Relaxed structures: Pnma LaGaO3(001) on Fd-3m Si(100)

2 cells of LaGaO3(001) on 6 of Si(100), with [010] along [011]; the film is strained by +4.9% and −1.2% in the plane and −1.0% along its normal. The learned potential PET-MAD placed the film on the substrate, for up to three pairs of terminations. DFT then relaxed up to 6 Å on each side of the interface, with the rest of the substrate held and the rest of the film rigid, and the same atoms of each slab alone.

The interface (28 Ga, 12 H, 28 La, 84 O and 102 Si atoms), relaxed in r2SCAN+rVV10:
254
Lattice="7.6806 0 0 0 11.5209 0 0 0 56" pbc="T T F"
H 1.923 1.66 6.552
H 5.763 1.66 6.552
H 1.923 5.5 6.552
H 5.763 5.5 6.552
H 1.923 9.34 6.552
H 5.763 9.34 6.552
H 1.915 3.691 7.702
H 5.755 3.691 7.702
H 1.915 7.531 7.702
H 5.755 7.531 7.702
H 1.915 11.371 7.702
H 5.755 11.371 7.702
Si 1.92 2.223 7.926
Si 5.76 2.223 7.926
Si 1.92 6.063 7.926
Si 5.76 6.063 7.926
Si 1.92 9.904 7.926
Si 5.76 9.904 7.926
Si 3.839 1.896 9.217
Si 7.679 1.896 9.217
Si 3.839 5.736 9.217
Si 7.679 5.736 9.217
Si 3.839 9.576 9.217
Si 7.679 9.576 9.217
Si 0 3.818 10.574
Si 3.841 3.818 10.574
Si 0 7.658 10.574
Si 3.841 7.658 10.574
Si 0 11.498 10.574
Si 3.841 11.498 10.574
Si 1.92 0.002 11.93
Si 5.76 0.002 11.93
Si 1.92 3.842 11.93
Si 5.76 3.842 11.93
Si 1.92 7.683 11.93
Si 5.76 7.683 11.93
Si 1.92 1.92 13.284
Si 5.76 1.92 13.284
Si 1.92 5.76 13.284
Si 5.76 5.76 13.284
Si 1.92 9.601 13.284
Si 5.76 9.601 13.284
Si 0 1.92 14.642
Si 3.84 1.92 14.642
Si 0 5.76 14.642
Si 3.84 5.76 14.642
Si 0 9.601 14.642
Si 3.84 9.601 14.642
Si 0 0 16
Si 3.84 0 16
Si 0 3.84 16
Si 3.84 3.84 16
Si 0 7.681 16
Si 3.84 7.681 16
Si 1.92 0 17.358
Si 5.76 0 17.358
Si 1.92 3.84 17.358
Si 5.76 3.84 17.358
Si 1.92 7.681 17.358
Si 5.76 7.681 17.358
Si 1.92 1.92 18.715
Si 5.76 1.92 18.715
Si 1.92 5.76 18.715
Si 5.76 5.76 18.715
Si 1.92 9.601 18.715
Si 5.76 9.601 18.715
Si 0 1.92 20.073
Si 3.84 1.92 20.073
Si 0 5.76 20.073
Si 3.84 5.76 20.073
Si 0 9.601 20.073
Si 3.84 9.601 20.073
Si 0 0 21.431
Si 3.84 0 21.431
Si 0 3.84 21.431
Si 3.84 3.84 21.431
Si 0 7.681 21.431
Si 3.84 7.681 21.431
Si 1.92 0 22.788
Si 5.76 0 22.788
Si 1.92 3.84 22.788
Si 5.76 3.84 22.788
Si 1.92 7.681 22.788
Si 5.76 7.681 22.788
Si 1.92 1.92 24.146
Si 5.76 1.92 24.146
Si 1.92 5.76 24.146
Si 5.76 5.76 24.146
Si 1.92 9.601 24.146
Si 5.76 9.601 24.146
Si 3.84 1.927 25.49
Si 3.84 5.693 25.457
Si 0 9.633 25.545
Si 3.84 9.649 25.456
Si 0 1.934 25.555
Si 0 5.727 25.55
Si 3.839 7.67 26.657
Si 3.839 0.017 26.843
Si 3.839 3.827 26.876
Si 7.679 7.682 26.866
Si 7.679 0.033 26.966
Si 7.679 3.825 26.993
Si 2.007 7.691 28.091
Si 5.67 7.69 28.092
Si 1.978 0.051 28.306
Si 5.699 0.052 28.307
Si 1.976 3.816 28.348
Si 5.701 3.817 28.35
Si 2.63 5.834 29.341
Si 5.046 5.834 29.343
Si 2.609 9.568 29.337
Si 5.066 9.569 29.337
Si 2.624 1.88 29.684
Si 5.05 1.88 29.685
O 1.971 9.374 30.904
O 5.703 9.374 30.904
O 2.103 5.982 30.961
O 5.569 5.981 30.964
O 7.676 7.509 31.942
Ga 1.927 1.841 32.022
Ga 5.744 1.842 32.023
Ga 1.915 7.672 32.026
Ga 5.757 7.673 32.027
O 7.676 1.391 32.14
La 7.676 5.072 32.065
La 7.677 10.485 32.119
La 3.836 4.588 32.197
La 3.837 10.334 32.295
O 3.836 7.818 32.419
O 3.835 2.257 32.633
O 1.553 3.492 33.127
O 6.118 3.495 33.124
O 2.011 0.372 33.402
O 5.662 0.378 33.411
O 1.599 9.128 33.415
O 6.074 9.132 33.412
O 1.748 6.272 33.589
O 5.922 6.275 33.595
O 3.836 4.72 34.51
La 7.674 1.983 34.64
O 3.836 10.278 34.64
La 7.676 7.693 34.724
Ga 1.9 4.687 34.793
Ga 5.771 4.686 34.795
La 3.835 7.41 34.847
Ga 1.904 10.419 34.843
Ga 5.767 10.417 34.846
La 3.835 1.572 34.855
O 7.676 4.639 35.124
O 7.676 10.653 35.061
O 2.134 3.032 35.929
O 5.538 3.022 35.92
O 2.108 8.816 36.041
O 5.559 8.804 36.032
O 2.204 0.191 36.306
O 5.469 0.178 36.319
O 2.201 5.928 36.326
O 5.473 5.915 36.339
O 7.672 1.703 37.126
O 7.672 7.464 37.126
Ga 1.916 1.796 37.51
Ga 5.756 1.796 37.51
La 3.833 4.462 37.46
Ga 1.916 7.557 37.51
Ga 5.756 7.556 37.51
La 3.833 10.223 37.46
La 7.678 4.891 37.561
La 7.678 10.652 37.561
O 3.839 1.884 37.892
O 3.839 7.644 37.892
O 1.636 3.396 38.715
O 6.048 3.434 38.696
O 1.636 9.156 38.715
O 6.048 9.194 38.696
O 1.637 0.517 39.032
O 1.637 6.277 39.032
O 6.047 0.553 39.051
O 6.047 6.314 39.051
O 3.839 4.76 39.854
O 3.839 10.52 39.854
La 7.679 2.011 40.187
Ga 1.916 4.676 40.238
Ga 5.756 4.677 40.238
La 7.679 7.771 40.187
Ga 1.916 10.436 40.238
Ga 5.756 10.437 40.238
La 3.834 1.581 40.287
La 3.834 7.342 40.287
O 7.673 4.585 40.621
O 7.673 10.346 40.621
O 5.466 3.037 41.422
O 2.195 3.072 41.443
O 2.195 8.832 41.443
O 5.466 8.797 41.422
O 2.196 0.194 41.758
O 5.463 0.157 41.781
O 5.463 5.918 41.781
O 2.196 5.954 41.758
O 7.672 1.703 42.581
O 7.672 7.464 42.581
La 3.833 4.462 42.916
La 3.833 10.223 42.916
Ga 1.916 1.796 42.965
Ga 5.756 1.796 42.965
La 7.678 4.891 43.017
Ga 1.916 7.557 42.965
Ga 5.756 7.556 42.965
La 7.678 10.652 43.017
O 3.839 1.884 43.347
O 3.839 7.644 43.347
O 1.636 3.396 44.171
O 6.048 3.434 44.151
O 1.636 9.156 44.171
O 6.048 9.194 44.151
O 1.59 0.523 44.465
O 1.59 6.284 44.465
O 6.07 0.553 44.551
O 6.07 6.313 44.551
O 3.876 4.886 45.344
O 3.876 10.646 45.344
Ga 5.764 4.628 45.611
Ga 5.764 10.388 45.611
La 3.775 1.598 45.747
Ga 1.9 4.672 45.701
La 3.775 7.359 45.747
Ga 1.9 10.432 45.701
La 0.018 1.925 45.806
La 0.018 7.686 45.806
O 7.614 4.562 46.128
O 7.614 10.322 46.128
O 2.173 3.056 46.8
O 5.388 3.124 46.778
O 2.173 8.817 46.8
O 5.388 8.884 46.778
O 2.082 0.173 47.116
O 2.082 5.933 47.116
O 5.677 0.522 47.508
O 5.677 6.282 47.508
O 0.183 1.767 48.431
Ga 5.567 2.21 48.432
O 0.183 7.528 48.431
Ga 5.567 7.971 48.432
La 3.818 4.935 48.474
La 7.677 5.038 48.496
La 3.818 10.695 48.474
La 7.677 10.798 48.496
Ga 1.956 2.371 48.571
Ga 1.956 8.131 48.571
O 3.675 1.652 48.849
O 3.675 7.412 48.849
O 5.786 3.792 49.355
O 1.895 4.025 49.442
O 5.786 9.553 49.355
O 1.895 9.786 49.442

The strained slab of Pnma LaGaO3(001) alone (28 Ga, 28 La and 84 O atoms), relaxed in r2SCAN+rVV10:
140
Lattice="7.6806 0 0 0 11.5209 0 0 0 32" pbc="T T F"
O 1.934 5.372 6.811
O 1.934 11.133 6.811
O 5.722 5.589 6.907
O 5.722 11.349 6.907
O 0.139 1.952 7.423
O 0.139 7.712 7.423
Ga 1.873 1.264 7.684
La 3.827 4.356 7.748
Ga 1.873 7.024 7.684
La 3.827 10.116 7.748
Ga 5.909 1.418 7.82
O 3.666 1.836 7.809
La 0.004 4.451 7.752
Ga 5.909 7.178 7.82
O 3.666 7.597 7.809
La 0.004 10.211 7.752
O 5.824 3.118 8.737
O 5.824 8.878 8.737
O 1.767 3.437 9.103
O 1.767 9.197 9.103
O 1.664 0.564 9.443
O 1.664 6.324 9.443
O 6.085 0.517 9.486
O 6.085 6.278 9.486
O 3.896 4.824 10.131
O 3.896 10.584 10.13
La 3.805 1.695 10.426
La 3.805 7.455 10.426
La 0.043 2.017 10.495
Ga 1.927 4.697 10.534
La 0.043 7.778 10.495
Ga 1.927 10.458 10.534
Ga 5.741 4.756 10.641
Ga 5.741 10.517 10.641
O 7.628 4.489 10.868
O 7.628 10.249 10.868
O 5.438 3.052 11.681
O 5.438 8.813 11.681
O 2.23 3.055 11.753
O 2.23 8.815 11.753
O 2.165 0.152 12.074
O 2.165 5.913 12.074
O 5.485 0.166 12.153
O 5.485 5.926 12.153
O 7.67 1.719 12.886
O 7.67 7.479 12.886
La 3.831 4.478 13.221
La 3.831 10.238 13.221
Ga 1.913 1.812 13.27
Ga 5.753 1.811 13.271
La 7.676 4.907 13.322
Ga 1.913 7.572 13.27
Ga 5.753 7.572 13.271
La 7.676 10.667 13.322
O 3.836 1.899 13.652
O 3.836 7.66 13.652
O 1.633 3.412 14.476
O 6.045 3.449 14.456
O 1.633 9.172 14.476
O 6.045 9.21 14.456
O 1.635 0.533 14.792
O 6.045 0.569 14.812
O 1.635 6.293 14.792
O 6.045 6.33 14.812
O 3.836 4.775 15.615
O 3.836 10.536 15.615
La 7.677 2.026 15.947
La 7.677 7.787 15.947
La 3.832 1.597 16.047
Ga 1.913 4.692 15.999
Ga 5.753 4.692 15.999
La 3.832 7.357 16.047
Ga 1.913 10.452 15.999
Ga 5.753 10.453 15.999
O 7.67 4.601 16.381
O 7.67 10.362 16.381
O 2.193 3.087 17.203
O 5.464 3.053 17.182
O 2.193 8.848 17.203
O 5.464 8.813 17.182
O 2.193 0.209 17.519
O 5.461 0.173 17.541
O 5.461 5.933 17.541
O 2.193 5.97 17.519
O 7.67 1.719 18.342
O 7.67 7.479 18.342
Ga 1.913 1.812 18.726
Ga 5.753 1.811 18.726
La 3.831 4.478 18.676
Ga 1.913 7.572 18.726
Ga 5.753 7.572 18.726
La 3.831 10.238 18.676
La 7.676 4.907 18.777
La 7.676 10.667 18.777
O 3.836 1.899 19.108
O 3.836 7.66 19.108
O 1.633 3.412 19.931
O 6.045 3.449 19.912
O 1.633 9.172 19.931
O 6.045 9.21 19.912
O 1.588 0.539 20.226
O 1.588 6.3 20.226
O 6.067 0.569 20.311
O 6.067 6.329 20.311
O 3.874 4.901 21.105
O 3.874 10.662 21.105
Ga 5.762 4.644 21.372
Ga 5.762 10.404 21.372
La 3.773 1.614 21.508
Ga 1.897 4.688 21.461
La 3.773 7.374 21.508
Ga 1.897 10.448 21.461
La 0.015 1.941 21.566
La 0.015 7.702 21.566
O 7.612 4.577 21.889
O 7.612 10.338 21.889
O 5.385 3.139 22.539
O 5.385 8.9 22.539
O 2.17 3.072 22.561
O 2.17 8.832 22.561
O 2.08 0.188 22.876
O 2.08 5.949 22.876
O 5.675 0.537 23.268
O 5.675 6.298 23.268
O 0.18 1.783 24.191
Ga 5.564 2.226 24.193
La 3.815 4.95 24.235
O 0.18 7.543 24.191
Ga 5.564 7.986 24.193
La 3.815 10.711 24.235
Ga 1.953 2.386 24.332
La 7.675 5.053 24.256
Ga 1.953 8.147 24.332
La 7.675 10.814 24.256
O 3.672 1.668 24.61
O 3.672 7.428 24.61
O 5.784 3.808 25.116
O 5.784 9.568 25.116
O 1.892 4.041 25.202
O 1.892 9.801 25.202

The interface (28 Ga, 12 H, 28 La, 84 O and 102 Si atoms), relaxed in r2SCAN+rVV10:
254
Lattice="7.6806 0 0 0 11.5209 0 0 0 57.6" pbc="T T F"
H 1.923 1.66 7.267
H 5.763 1.66 7.267
H 1.923 5.5 7.267
H 5.763 5.5 7.267
H 1.923 9.34 7.267
H 5.763 9.34 7.267
H 1.915 3.691 8.417
H 5.755 3.691 8.417
H 1.915 7.531 8.417
H 5.755 7.531 8.417
H 1.915 11.371 8.417
H 5.755 11.371 8.417
Si 1.92 2.223 8.641
Si 5.76 2.223 8.641
Si 1.92 6.063 8.641
Si 5.76 6.063 8.641
Si 1.92 9.904 8.641
Si 5.76 9.904 8.641
Si 3.839 1.896 9.932
Si 7.679 1.896 9.932
Si 3.839 5.736 9.932
Si 7.679 5.736 9.932
Si 3.839 9.576 9.932
Si 7.679 9.576 9.932
Si 0 3.818 11.289
Si 3.841 3.818 11.289
Si 0 7.658 11.289
Si 3.841 7.658 11.289
Si 0 11.498 11.289
Si 3.841 11.498 11.289
Si 1.92 0.002 12.645
Si 5.76 0.002 12.645
Si 1.92 3.842 12.645
Si 5.76 3.842 12.645
Si 1.92 7.683 12.645
Si 5.76 7.683 12.645
Si 1.92 1.92 13.999
Si 5.76 1.92 13.999
Si 1.92 5.76 13.999
Si 5.76 5.76 13.999
Si 1.92 9.601 13.999
Si 5.76 9.601 13.999
Si 0 1.92 15.357
Si 3.84 1.92 15.357
Si 0 5.76 15.357
Si 3.84 5.76 15.357
Si 0 9.601 15.357
Si 3.84 9.601 15.357
Si 0 0 16.715
Si 3.84 0 16.715
Si 0 3.84 16.715
Si 3.84 3.84 16.715
Si 0 7.681 16.715
Si 3.84 7.681 16.715
Si 1.92 0 18.073
Si 5.76 0 18.073
Si 1.92 3.84 18.073
Si 5.76 3.84 18.073
Si 1.92 7.681 18.073
Si 5.76 7.681 18.073
Si 1.92 1.92 19.43
Si 5.76 1.92 19.43
Si 1.92 5.76 19.43
Si 5.76 5.76 19.43
Si 1.92 9.601 19.43
Si 5.76 9.601 19.43
Si 0 1.92 20.788
Si 3.84 1.92 20.788
Si 0 5.76 20.788
Si 3.84 5.76 20.788
Si 0 9.601 20.788
Si 3.84 9.601 20.788
Si 0 0 22.146
Si 3.84 0 22.146
Si 0 3.84 22.146
Si 3.84 3.84 22.146
Si 0 7.681 22.146
Si 3.84 7.681 22.146
Si 1.92 0 23.503
Si 5.76 0 23.503
Si 1.92 3.84 23.503
Si 5.76 3.84 23.503
Si 1.92 7.681 23.503
Si 5.76 7.681 23.503
Si 1.92 1.92 24.861
Si 5.76 1.92 24.861
Si 1.92 5.76 24.861
Si 5.76 5.76 24.861
Si 1.92 9.601 24.861
Si 5.76 9.601 24.861
Si 3.829 1.869 26.22
Si 0.005 1.981 26.197
Si 7.668 5.77 26.167
Si 0.006 9.547 26.233
Si 3.851 5.762 26.261
Si 3.851 9.636 26.252
Si 0.034 0.029 27.461
Si 3.772 3.775 27.561
Si 7.616 3.917 27.559
Si 0.027 7.585 27.614
Si 3.908 7.72 27.616
Si 3.871 0.018 27.692
Si 5.911 0.017 28.947
Si 5.685 3.745 28.92
Si 1.836 3.958 28.932
Si 1.85 0.066 28.954
Si 1.977 7.638 28.964
Si 5.817 7.588 29.044
Si 1.221 2.063 30.107
Si 1.359 9.596 30.096
Si 6.513 9.574 30.108
Si 5.051 5.593 30.18
Si 6.441 1.914 30.308
Si 2.613 5.789 30.35
O 1.931 2.374 31.623
O 2.089 9.697 31.604
O 5.62 5.151 31.731
O 5.899 9.686 31.659
Ga 5.986 1.006 32.66
Ga 2.104 6.592 32.711
La 0.163 3.929 32.772
O 0.114 6.361 32.849
O 0.185 0.465 32.879
Ga 2.014 0.953 32.939
La 3.953 3.578 32.866
Ga 5.899 6.606 32.976
La 3.991 9.534 32.968
O 3.949 1.094 33.054
O 4.056 7.109 33.084
La 0.173 9.604 33.061
O 6.215 2.578 33.909
O 2.197 5.084 34.022
O 1.651 2.37 34.21
O 1.811 8.043 34.155
O 6.248 8.158 34.169
O 2.152 10.979 34.296
O 5.856 11.082 34.33
O 5.837 5.351 34.443
O 3.992 3.43 35.237
O 3.999 9.275 35.381
La 0.076 0.935 35.491
La 3.956 6.612 35.543
La 0.155 6.67 35.5
La 3.976 0.741 35.579
Ga 2.081 3.695 35.571
Ga 5.889 3.753 35.576
Ga 2.09 9.472 35.623
Ga 5.902 9.49 35.615
O 0.15 3.979 35.824
O 0.161 9.692 35.831
O 5.772 2.069 36.714
O 2.259 2.152 36.842
O 5.737 7.836 36.794
O 2.23 7.909 36.841
O 2.399 5.066 36.969
O 5.593 4.93 37.143
O 5.616 10.744 37.117
O 2.389 10.788 37.083
O 0.146 0.748 37.906
O 0.146 6.509 37.906
La 3.987 3.508 38.241
La 3.987 9.268 38.241
Ga 2.07 0.841 38.29
Ga 5.91 0.841 38.29
La 0.151 3.937 38.342
Ga 2.07 6.602 38.29
Ga 5.91 6.601 38.29
La 0.151 9.697 38.342
O 3.993 0.929 38.672
O 3.993 6.69 38.672
O 1.79 2.441 39.496
O 6.202 2.479 39.476
O 1.79 8.202 39.496
O 6.202 8.24 39.476
O 1.791 5.323 39.812
O 6.201 5.359 39.832
O 1.791 11.083 39.812
O 6.201 11.12 39.832
O 3.993 3.805 40.635
O 3.993 9.566 40.635
La 0.152 1.056 40.967
Ga 2.07 3.721 41.019
Ga 5.91 3.722 41.019
La 0.152 6.816 40.967
Ga 2.07 9.482 41.019
Ga 5.91 9.482 41.019
La 3.988 0.627 41.067
La 3.988 6.387 41.067
O 0.146 3.631 41.401
O 0.146 9.391 41.401
O 2.349 2.117 42.223
O 5.62 2.082 42.202
O 5.62 7.843 42.202
O 2.349 7.877 42.223
O 2.349 4.999 42.538
O 2.349 10.76 42.538
O 5.617 4.963 42.561
O 5.617 10.723 42.561
O 0.146 0.748 43.362
O 0.146 6.509 43.362
Ga 2.07 0.841 43.745
Ga 5.91 0.841 43.746
La 3.987 3.508 43.696
Ga 2.07 6.602 43.745
Ga 5.91 6.601 43.746
La 3.987 9.268 43.696
La 0.151 3.937 43.797
La 0.151 9.697 43.797
O 3.993 0.929 44.127
O 3.993 6.69 44.127
O 6.202 2.479 44.931
O 6.202 8.24 44.931
O 1.79 2.441 44.951
O 1.79 8.202 44.951
O 1.757 5.287 45.179
O 1.757 11.047 45.179
O 6.224 5.404 45.375
O 6.224 11.165 45.375
O 4.066 3.928 46.144
O 4.066 9.688 46.144
Ga 5.923 3.672 46.394
Ga 5.923 9.432 46.394
La 3.938 0.745 46.532
Ga 2.053 3.785 46.464
La 3.938 6.506 46.532
Ga 2.053 9.546 46.464
La 0.248 0.993 46.573
La 0.248 6.753 46.573
O 0.07 3.669 46.889
O 0.07 9.43 46.889
O 5.675 2.039 47.64
O 5.675 7.8 47.64
O 2.341 2.381 47.674
O 2.259 5.274 47.694
O 2.341 8.142 47.674
O 2.259 11.034 47.694
O 5.691 5.009 48.638
O 5.691 10.77 48.638
O 0.304 1.022 49.129
O 0.304 6.782 49.129
Ga 5.671 0.971 49.311
La 3.827 3.449 49.283
La 7.643 3.504 49.311
Ga 5.671 6.731 49.311
La 3.827 9.209 49.283
La 7.643 9.264 49.311
Ga 2.005 0.305 49.388
Ga 2.005 6.065 49.388
O 3.683 1.037 49.624
O 3.683 6.798 49.624
O 5.844 2.485 50.333
O 1.897 4.421 50.281
O 5.844 8.246 50.333
O 1.897 10.182 50.281

The strained slab of Pnma LaGaO3(001) alone (28 Ga, 28 La and 84 O atoms), relaxed in r2SCAN+rVV10:
140
Lattice="7.6806 0 0 0 11.5209 0 0 0 32" pbc="T T F"
O 2.22 3.002 6.745
O 5.95 4.953 6.716
O 2.22 8.762 6.745
O 5.95 10.713 6.716
O 0.414 0.678 7.425
O 0.413 6.44 7.426
Ga 2.122 1.358 7.634
Ga 2.122 7.119 7.634
Ga 6.096 0.721 7.725
La 4.13 3.925 7.733
La 0.277 3.984 7.714
Ga 6.095 6.482 7.726
La 0.277 9.743 7.714
La 4.13 9.687 7.733
O 3.865 0.695 7.871
O 3.865 6.455 7.871
O 6.105 2.443 8.436
O 6.104 8.203 8.438
O 1.845 5.028 9.243
O 1.845 10.788 9.242
O 1.932 2.138 9.338
O 1.933 7.898 9.338
O 6.143 5.422 9.402
O 6.143 11.183 9.402
O 4.083 3.795 10.158
O 4.083 9.557 10.158
La 3.898 0.714 10.434
La 3.898 6.474 10.434
La 0.204 0.941 10.479
Ga 2.094 3.67 10.53
La 0.204 6.702 10.479
Ga 2.095 9.431 10.53
Ga 5.914 3.78 10.615
Ga 5.915 9.54 10.615
O 0.093 3.526 10.836
O 0.093 9.286 10.835
O 5.619 2.03 11.623
O 5.618 7.791 11.623
O 2.399 2.193 11.841
O 2.399 7.953 11.841
O 2.325 5.051 11.99
O 2.325 10.812 11.99
O 5.681 4.936 12.142
O 5.682 10.696 12.142
O 0.159 0.757 12.873
O 0.159 6.517 12.873
La 4.001 3.516 13.207
La 4.001 9.276 13.207
Ga 2.083 0.85 13.256
Ga 5.923 0.849 13.257
La 0.165 3.945 13.308
Ga 2.083 6.61 13.256
Ga 5.923 6.61 13.257
La 0.165 9.705 13.308
O 4.006 0.938 13.639
O 4.006 6.698 13.639
O 6.215 2.487 14.442
O 6.215 8.248 14.442
O 1.803 2.45 14.462
O 1.803 8.21 14.462
O 1.805 5.331 14.778
O 6.215 5.368 14.798
O 1.805 11.092 14.778
O 6.215 11.128 14.798
O 4.006 3.813 15.601
O 4.006 9.574 15.601
La 0.166 1.065 15.934
La 0.166 6.825 15.934
La 4.002 0.635 16.034
Ga 2.083 3.73 15.985
Ga 5.923 3.73 15.985
La 4.002 6.396 16.034
Ga 2.083 9.49 15.985
Ga 5.923 9.491 15.985
O 0.16 3.639 16.367
O 0.16 9.4 16.367
O 2.363 2.125 17.189
O 5.634 2.091 17.169
O 2.363 7.886 17.189
O 5.634 7.851 17.169
O 2.363 5.008 17.505
O 5.631 4.971 17.527
O 5.631 10.732 17.527
O 2.363 10.768 17.505
O 0.159 0.757 18.328
O 0.159 6.517 18.328
Ga 2.083 0.85 18.712
Ga 5.923 0.849 18.712
La 4.001 3.516 18.662
Ga 2.083 6.61 18.712
Ga 5.923 6.61 18.712
La 4.001 9.276 18.662
La 0.165 3.945 18.763
La 0.165 9.705 18.763
O 4.006 0.938 19.094
O 4.006 6.698 19.094
O 1.803 2.45 19.917
O 6.215 2.487 19.898
O 1.803 8.21 19.917
O 6.215 8.248 19.898
O 1.771 5.295 20.146
O 1.771 11.056 20.146
O 6.237 5.412 20.341
O 6.237 11.173 20.341
O 4.079 3.936 21.11
O 4.079 9.697 21.11
Ga 5.936 3.68 21.361
Ga 2.067 3.794 21.43
Ga 5.936 9.441 21.361
Ga 2.067 9.554 21.43
La 3.952 0.754 21.498
La 0.261 1.001 21.54
La 3.952 6.514 21.498
La 0.261 6.762 21.54
O 0.084 3.678 21.855
O 0.084 9.438 21.855
O 5.689 2.047 22.607
O 2.355 2.389 22.64
O 5.689 7.808 22.607
O 2.355 8.15 22.64
O 2.272 5.282 22.66
O 2.272 11.043 22.66
O 5.704 5.018 23.604
O 5.704 10.778 23.604
O 0.317 1.03 24.095
O 0.317 6.791 24.095
La 3.841 3.457 24.249
La 3.841 9.217 24.249
Ga 5.684 0.979 24.278
La 7.656 3.512 24.277
Ga 5.684 6.739 24.278
La 7.656 9.273 24.277
Ga 2.018 0.313 24.354
Ga 2.018 6.074 24.354
O 3.697 1.046 24.591
O 3.697 6.806 24.591
O 1.911 4.43 25.247
O 1.911 10.19 25.247
O 5.857 2.494 25.299
O 5.857 8.254 25.299
